Relaxed point defects in BiCa3I3 (Pm-3m)

Each is one defect in a periodic cell, named by the atoms that it adds and removes. Nearby atoms may have rearranged, and its site needn't be the most stable one. Unless it was free, the lattice is the bulk crystal's, which may come from another functional.

One interstitial H atom (Bi8Ca24HI24, charge +1), relaxed in r2SCAN+rVV10:
57
Lattice="12.7303 0 0 0 12.7303 0 0 0 12.7303" pbc="T T T"
Bi 6.314 0.008 0.008
Ca 6.347 3.21 0.002
I 9.546 3.189 0.004
Bi 0.01 6.315 0.009
Ca 3.213 6.343 0.001
Bi 6.378 6.376 0.005
Ca 9.542 6.395 0.005
I 3.192 9.543 0.002
Ca 6.397 9.54 0.005
Ca 9.38 0.058 0.057
Ca 0.062 9.377 0.068
H 0.887 0.977 0.977
I 3.147 12.701 3.146
Ca 6.345 0.003 3.21
I 9.546 0.005 3.19
I 6.362 3.181 3.18
I 12.722 3.164 3.163
Ca 0.002 6.356 3.211
I 3.181 6.363 3.179
Ca 6.368 6.369 3.194
I 9.555 6.369 3.182
I 0.002 9.55 3.194
I 6.371 9.555 3.182
Ca 12.701 12.713 3.215
Bi 0.008 0.012 6.314
Ca 3.211 0.001 6.344
Bi 6.376 0.006 6.376
Ca 9.539 0.007 6.395
Ca 0.002 3.214 6.354
I 3.18 3.18 6.364
Ca 6.367 3.195 6.368
I 9.555 3.183 6.369
Bi 0.005 6.382 6.379
Ca 3.196 6.368 6.367
Bi 6.37 6.371 6.37
Ca 9.544 6.371 6.37
Ca 0.005 9.546 6.398
Ca 6.37 9.546 6.37
I 3.182 9.554 6.369
I 9.557 9.557 6.372
Ca 0.062 0.069 9.376
I 3.192 0.002 9.542
Ca 6.395 0.005 9.54
I 0.002 3.195 9.548
Ca 0.006 6.4 9.542
Ca 6.37 6.37 9.545
I 6.371 3.182 9.555
I 3.182 6.369 9.554
I 9.557 6.373 9.556
I 0 9.628 9.627
I 6.372 9.557 9.557
I 9.615 12.727 9.612
Bi 12.615 12.606 12.606
I 3.149 3.145 12.697
Ca 12.702 3.217 12.71
I 9.616 9.613 12.727
Ca 3.215 12.698 12.7

One interstitial H atom (Bi8Ca24HI24, atomic moments summing to 0.5 μB), loosely relaxed in r2SCAN+rVV10:
57
Lattice="12.7303 0 0 0 12.7303 0 0 0 12.7303" pbc="T T T"
Bi 6.28 0.024 0.023
Ca 9.406 0.024 0.023
Ca 6.41 3.21 0.004
Bi 0.024 6.281 0.017
Ca 3.209 6.412 -0.001
Bi 6.387 6.388 0.009
Ca 9.567 6.367 0.011
Ca 0.02 9.41 0.025
Ca 6.363 9.567 0.011
I 9.553 9.556 0
Ca 3.062 0.115 0.112
Ca 0.114 3.062 0.119
H 1.205 1.197 1.193
Ca 0.113 0.119 3.06
Ca 6.41 0.006 3.209
I 9.587 0.002 3.181
I 6.364 3.187 3.186
Ca 0.008 6.415 3.202
I 3.188 6.359 3.182
Ca 6.376 6.374 3.19
I 9.554 6.433 3.193
I -0.001 9.597 3.184
I 6.427 9.551 3.193
I 12.504 3.257 3.257
I 3.253 12.518 3.253
Bi 0.024 0.019 6.28
Ca 3.209 0 6.41
Bi 6.387 0.01 6.387
Ca 9.566 0.012 6.365
Ca 0.006 3.204 6.415
I 3.187 3.183 6.362
Ca 6.375 3.192 6.373
I 9.552 3.194 6.436
Bi 0.013 6.384 6.382
Ca 3.195 6.369 6.368
Bi 6.377 6.374 6.372
Ca 9.559 6.375 6.374
I 3.194 9.545 6.404
Ca 0.013 9.562 6.365
Ca 6.376 9.557 6.374
I 9.559 9.558 6.378
Ca 0.018 0.024 9.408
I 6.428 3.193 9.55
I 3.195 6.406 9.544
I 3.178 0 9.587
Ca 6.361 0.012 9.566
I 9.553 0 9.555
I 0.003 3.183 9.597
Ca 0.013 6.365 9.561
Ca 6.377 6.375 9.555
I 9.559 6.376 9.557
I 0.003 9.555 9.555
I 6.369 9.557 9.556
I 3.255 3.255 12.515
Bi 12.563 12.57 12.57
I 9.588 3.183 12.729
I 3.179 9.59 12.725
